Relaxed structures from a DFT study of the gas-phase oxidative addition Co(CO)2(NO) + Si2H6 → Co(SiH3)2(CO)2(NO)

They can include metastable forms and fragments. Learned potentials proposed many of the starting structures.

A free molecule (2 C, 1 Co, 6 H, 1 N, 3 O and 2 Si atoms, singlet), relaxed in ωB97X-D3(BJ):
15
pbc="F F F"
Co 0.023 -0.065 0.167
C -0.583 1.557 -0.291
O -0.97 2.593 -0.564
C 0.362 -0.917 -1.372
O 0.582 -1.474 -2.341
N 0.224 -0.645 1.673
O 0.365 -1.053 2.732
Si 2.146 0.8 0.043
H 2.412 1.467 -1.26
H 2.36 1.806 1.118
H 3.156 -0.279 0.213
Si -2.141 -0.813 -0.007
H -2.988 -0.207 1.056
H -2.755 -0.478 -1.32
H -2.193 -2.292 0.152

An intermediate (2 C, 1 Co, 6 H, 1 N, 3 O and 2 Si atoms, singlet), relaxed in ωB97X-D3(BJ):
15
pbc="F F F"
Co 0.415 -0.72 -0.316
C 0.013 -0.332 -2.047
O -0.262 -0.07 -3.119
C 2.214 -0.59 -0.398
O 3.349 -0.532 -0.449
N 0.015 -2.095 0.516
O -0.299 -2.978 1.171
Si 0.66 1.355 0.697
H 1.818 2.073 0.091
H 0.966 1.149 2.138
H -0.464 2.33 0.623
Si -1.713 0.031 0.2
H -1.914 0.465 1.608
H -2.577 -1.169 -0.002
H -2.222 1.083 -0.714

The reactants' complex (2 C, 1 Co, 6 H, 1 N, 3 O and 2 Si atoms, singlet), relaxed in ωB97X-D3(BJ):
15
pbc="F F F"
Co -0.342 -0.987 0.68
C -1.377 -2.499 0.941
O -1.983 -3.439 1.146
C -1.382 0.322 1.436
O -1.987 1.129 1.962
N 1.264 -1.108 1.198
O 2.333 -1.205 1.645
Si -0.423 0.354 -1.47
H -0.696 -1.097 -0.926
H -1.718 1.079 -1.486
H -0.127 -0.077 -2.863
Si 1.325 1.666 -0.685
H 1.002 2.202 0.661
H 2.563 0.851 -0.623
H 1.547 2.807 -1.616
